Relaxed surfaces of HfZr4C4 (C2/m)

Miller indices refer to the conventional cell with roughly a = 11.0 Å, b = 3.3 Å, c = 8.1 Å, beta = 119.5°. A slab's termination, or an adsorbate's site, needn't be the most stable one. Unless it was free, the lattice is the bulk crystal's, which may come from another functional.

A (001) slab (8 C, 2 Hf and 8 Zr atoms), relaxed in r2SCAN:
18
Lattice="3.3359 0 0 -1.6679 5.5014 0 0 0 27.5945" pbc="T T F"
Zr 0 3.06 7.611
C 1.668 4.388 8.14
Zr 1.668 0.435 8.903
C 0 1.981 9.519
Hf 1.668 3.47 10.297
C 0 4.991 10.948
Zr 0 0.985 11.595
C 1.668 2.502 12.4
Zr 0 3.881 13.019
Zr 1.668 1.621 14.576
C 0 3 15.194
Zr 1.668 4.516 16
C 1.668 0.51 16.647
Hf 0 2.032 17.298
C 1.668 3.521 18.076
Zr 0 5.067 18.692
C 0 1.114 19.454
Zr 1.668 2.442 19.983

A (001) slab with F added as an adsorbate (24 C, 1 F, 6 Hf and 24 Zr atoms), relaxed in r2SCAN with the first 27 atoms held:
55
Lattice="-5.0038 5.5014 0 -5.0038 -5.5014 0 0 0 27.5945" pbc="T T F"
Zr -5.004 -2.442 6.361
Zr -6.672 3.06 6.361
Zr -3.336 3.06 6.361
C -6.672 -1.114 6.89
C -3.336 -1.114 6.89
C -5.004 4.388 6.89
Zr -8.34 0.435 7.653
Zr -5.004 0.435 7.653
Zr -1.668 0.435 7.653
C -5.004 -3.521 8.269
C -6.672 1.981 8.269
C -3.336 1.981 8.269
Hf -6.672 -2.032 9.047
Hf -3.336 -2.032 9.047
Hf -5.004 3.47 9.047
C -8.34 -0.51 9.698
C -5.004 -0.51 9.698
C -1.668 -0.51 9.698
Zr -5.004 -4.516 10.345
Zr -6.672 0.985 10.345
Zr -3.336 0.985 10.345
C -6.672 -3 11.15
C -3.336 -3 11.15
C -5.004 2.502 11.15
Zr -8.34 -1.621 11.769
Zr -5.004 -1.621 11.769
Zr -1.668 -1.621 11.769
Zr -8.337 1.617 13.322
Zr -5.004 1.619 13.324
Zr -1.671 1.617 13.322
C -5.004 -2.502 13.939
C -6.676 2.998 13.946
C -3.332 2.998 13.946
Zr -6.669 -0.98 14.746
Zr -3.338 -0.98 14.746
Zr -5.004 4.511 14.746
C -8.338 0.51 15.398
C -5.004 0.516 15.395
C -1.67 0.51 15.398
Hf -5.004 -3.474 16.03
Hf -6.664 2.029 16.054
Hf -3.344 2.029 16.054
C -6.663 -1.979 16.827
C -3.345 -1.979 16.827
C -5.004 3.517 16.823
Zr -8.339 -0.43 17.435
Zr -5.004 -0.431 17.446
Zr -1.668 -0.43 17.435
C -5.004 -4.401 18.168
C -6.656 1.093 18.229
C -3.352 1.093 18.229
Zr -6.636 -3.039 18.72
Zr -3.372 -3.039 18.72
Zr -5.004 2.425 18.745
F -5.004 -1.809 19.613
